Relaxed structures from a DFT study of a 7-layer stack of MoS2 in AbA BcB CaC AbA BcB CaC AbA stacking; sites lettered from the bottom, anions in capitals

They can include metastable forms, forms that only their symmetry keeps from distorting, and reference structures, such as a clean host or a free molecule. Many lattices were held, and may come from another functional.

A free-standing sheet (7 Mo and 14 S atoms), relaxed in r2SCAN+rVV10:
21
Lattice="2.7463 -1.5856 0 2.7463 1.5856 0 0 0 56" pbc="T T F"
S 0 0 7.806
Mo 1.831 0 9.364
S 0 0 10.923
S 1.831 0 14.027
Mo 3.662 0 15.585
S 1.831 0 17.144
S 3.662 0 20.236
Mo 0 0 21.794
S 3.662 0 23.353
S 0 0 26.442
Mo 1.831 0 27.999
S 0 0 29.558
S 1.831 0 32.647
Mo 3.662 0 34.205
S 1.831 0 35.764
S 3.662 0 38.857
Mo 0 0 40.415
S 3.662 0 41.974
S 0 0 45.078
Mo 1.831 0 46.636
S 0 0 48.195

A free-standing sheet (7 Mo and 14 S atoms), relaxed in rev-vdW-DF2:
21
Lattice="2.7394 -1.5816 0 2.7394 1.5816 0 0 0 56" pbc="T T F"
S 0 0 7.948
Mo 1.826 0 9.519
S 0 0 11.092
S 1.826 0 14.108
Mo 3.653 0 15.679
S 1.826 0 17.252
S 3.653 0 20.268
Mo 0 0 21.839
S 3.653 0 23.412
S 0 0 26.428
Mo 1.826 0 27.999
S 0 0 29.572
S 1.826 0 32.589
Mo 3.653 0 34.16
S 1.826 0 35.732
S 3.653 0 38.749
Mo 0 0 40.32
S 3.653 0 41.893
S 0 0 44.909
Mo 1.826 0 46.481
S 0 0 48.052

A free-standing sheet (7 Mo and 14 S atoms), relaxed in optB86b-vdW:
21
Lattice="2.7376 -1.5805 0 2.7376 1.5805 0 0 0 56" pbc="T T F"
S 0 0 7.887
Mo 1.825 0 9.459
S 0 0 11.032
S 1.825 0 14.068
Mo 3.65 0 15.64
S 1.825 0 17.213
S 3.65 0 20.248
Mo 0 0 21.82
S 3.65 0 23.393
S 0 0 26.428
Mo 1.825 0 27.999
S 0 0 29.573
S 1.825 0 32.607
Mo 3.65 0 34.179
S 1.825 0 35.752
S 3.65 0 38.788
Mo 0 0 40.359
S 3.65 0 41.932
S 0 0 44.969
Mo 1.825 0 46.541
S 0 0 48.113

A free-standing sheet (7 Mo and 14 S atoms), relaxed in LDA:
21
Lattice="2.7023 -1.5602 0 2.7023 1.5602 0 0 0 55" pbc="T T F"
S 0 0 7.913
Mo 1.802 0 9.469
S 0 0 11.028
S 1.802 0 13.919
Mo 3.603 0 15.477
S 1.802 0 17.036
S 3.603 0 19.93
Mo 0 0 21.488
S 3.603 0 23.047
S 0 0 25.942
Mo 1.802 0 27.499
S 0 0 29.059
S 1.802 0 31.954
Mo 3.603 0 33.511
S 1.802 0 35.07
S 3.603 0 37.965
Mo 0 0 39.522
S 3.603 0 41.081
S 0 0 43.973
Mo 1.802 0 45.531
S 0 0 47.088
